Relaxed crystal structures

Ba2HgF6 (Cmce), relaxed in r2SCAN:
{"group": "Cmce", "cell": {"a": 5.829, "b": 17.615, "c": 6.292}, "sites": [["Ba", "8f", 0, 0.1619, 0.5053], ["Hg", "4a", 0, 0, 0], ["F", "8e", 0.25, 0.2542, 0.25], ["F", "8e", 0.25, 0.4407, 0.25], ["F", "8f", 0, 0.1164, 0.1105]]}

Ba2YbF6 (Cmce), relaxed in r2SCAN:
{"group": "Cmce", "cell": {"a": 5.777, "b": 17.955, "c": 6.22}, "sites": [["Ba", "8f", 0, 0.1631, 0.4999], ["Yb", "4a", 0, 0, 0], ["F", "8e", 0.25, 0.2555, 0.25], ["F", "8e", 0.25, 0.45, 0.25], ["F", "8f", 0, 0.1189, 0.1059]]}

Yb2MgF6 (Cmce), relaxed in r2SCAN:
{"group": "Cmce", "cell": {"a": 5.309, "b": 15.728, "c": 5.485}, "sites": [["Yb", "8f", 0, 0.1599, 0.5063], ["Mg", "4a", 0, 0, 0], ["F", "8e", 0.25, 0.2576, 0.25], ["F", "8e", 0.25, 0.4555, 0.25], ["F", "8f", 0, 0.114, 0.1157]]}

K6OSe2 (Cmce), relaxed in r2SCAN:
{"group": "Cmce", "cell": {"a": 7.19, "b": 20.878, "c": 7.479}, "sites": [["Se", "8f", 0, 0.1538, 0.5027], ["O", "4a", 0, 0, 0], ["K", "8e", 0.25, 0.2545, 0.25], ["K", "8e", 0.25, 0.4672, 0.25], ["K", "8f", 0, 0.114, 0.0757]]}

Cs2XeF6 (Cmce), relaxed in r2SCAN:
{"group": "Cmce", "cell": {"a": 12.556, "b": 11.592, "c": 5.774}, "sites": [["Xe", "4a", 0, 0, 0], ["Cs", "8e", 0.25, 0.1439, 0.25], ["F", "8e", 0.25, 0.3993, 0.25], ["F", "8f", 0, 0.073, 0.3069], ["F", "8f", 0, 0.1559, 0.8689]]}

PdN2O2F4 (Cmce), relaxed in r2SCAN:
{"group": "Cmce", "cell": {"a": 7.947, "b": 9.735, "c": 6.928}, "sites": [["Pd", "4a", 0, 0, 0], ["N", "8e", 0.25, 0.113, 0.25], ["O", "8e", 0.25, 0.2246, 0.25], ["F", "8f", 0, 0.1979, -0.0199], ["F", "8f", 0, 1.0151, 0.2815]]}

Sr2YbH2Cl2F2 (Cmce), relaxed in r2SCAN:
{"group": "Cmce", "cell": {"a": 5.657, "b": 19.714, "c": 5.68}, "sites": [["Yb", "4a", 0, 0, 0], ["Sr", "8f", 0, 0.141, 0.5004], ["F", "8e", 0.25, 0.0679, 0.25], ["H", "8e", 0.25, 0.4338, 0.25], ["Cl", "8f", 0, 0.1968, -0.0031]]}

Pb2HgF6 (Cmce), relaxed in r2SCAN:
{"group": "Cmce", "cell": {"a": 5.419, "b": 18.555, "c": 5.543}, "sites": [["Hg", "4a", 0, 0, 0], ["Pb", "8f", 0, 0.1598, 0.4884], ["F", "8e", 0.25, 0.0775, 0.25], ["F", "8e", 0.25, 0.4257, 0.25], ["F", "8f", 0, 0.2014, 0.0669]]}

HgF2 (Cmce), relaxed in r2SCAN:
{"group": "Cmce", "cell": {"a": 5.414, "b": 16.997, "c": 5.546}, "sites": [["Hg", "4a", 0, 0, 0], ["Hg", "8f", 0, 0.163, 0.486], ["F", "8e", 0.25, 0.0752, 0.25], ["F", "8e", 0.25, 0.4098, 0.25], ["F", "8f", 0, 0.2127, 0.089]]}

Hg2CdF6 (Cmce), relaxed in r2SCAN:
{"group": "Cmce", "cell": {"a": 5.338, "b": 16.906, "c": 5.428}, "sites": [["Cd", "4a", 0, 0, 0], ["Hg", "8f", 0, 0.1625, 0.4882], ["F", "8e", 0.25, 0.0741, 0.25], ["F", "8e", 0.25, 0.4157, 0.25], ["F", "8f", 0, 0.2115, 0.0694]]}

PbHg2F6 (Cmce), relaxed in r2SCAN:
{"group": "Cmce", "cell": {"a": 5.572, "b": 17.284, "c": 5.738}, "sites": [["Pb", "4a", 0, 0, 0], ["Hg", "8f", 0, 0.1648, 0.4828], ["F", "8e", 0.25, 0.0833, 0.25], ["F", "8e", 0.25, 0.4062, 0.25], ["F", "8f", 0, 0.2165, 0.1032]]}

Hg2ZnF6 (Cmce), relaxed in r2SCAN:
{"group": "Cmce", "cell": {"a": 5.118, "b": 16.859, "c": 5.132}, "sites": [["Zn", "4a", 0, 0, 0], ["Hg", "8f", 0, 0.1614, 0.4943], ["F", "8e", 0.25, 0.0679, 0.25], ["F", "8e", 0.25, 0.423, 0.25], ["F", "8f", 0, 0.2087, 0.0325]]}

HgF2 (Cmce), relaxed in r2SCAN:
{"group": "Cmce", "cell": {"a": 5.715, "b": 17.038, "c": 5.653}, "sites": [["Hg", "4a", 0, 0, 0], ["Hg", "8f", 0, 0.1748, 0.5322], ["F", "8e", 0.25, 0.2328, 0.25], ["F", "8e", 0.25, 0.4006, 0.25], ["F", "8f", 0, 0.0619, 0.3068]]}

Hg2XeF6 (Cmce), relaxed in r2SCAN:
{"group": "Cmce", "cell": {"a": 5.963, "b": 19.576, "c": 5.39}, "sites": [["Xe", "4a", 0, 0, 0], ["Hg", "8f", 0, 0.184, 0.5323], ["F", "8e", 0.25, 0.2277, 0.25], ["F", "8e", 0.25, 0.3737, 0.25], ["F", "8f", 0, 0.0726, 0.2676]]}

PbHg2F6 (Immm), relaxed in r2SCAN:
{"group": "Immm", "cell": {"a": 4.03, "b": 5.686, "c": 11.89}, "sites": [["Pb", "2a", 0, 0, 0], ["Hg", "4i", 0, 0, 0.3312], ["F", "4h", 0, 0.2357, 0.5], ["F", "8l", 0, 0.2566, 0.1714]]}

PbHg2F6 (P321), relaxed in r2SCAN:
{"group": "P321", "cell": {"a": 6.173, "c": 3.889}, "sites": [["Pb", "1a", 0, 0, 0], ["Hg", "2d", "1/3", "2/3", 0.3825], ["F", "3e", 0.5964, 0, 0], ["F", "3f", 0.276, 0, 0.5]]}
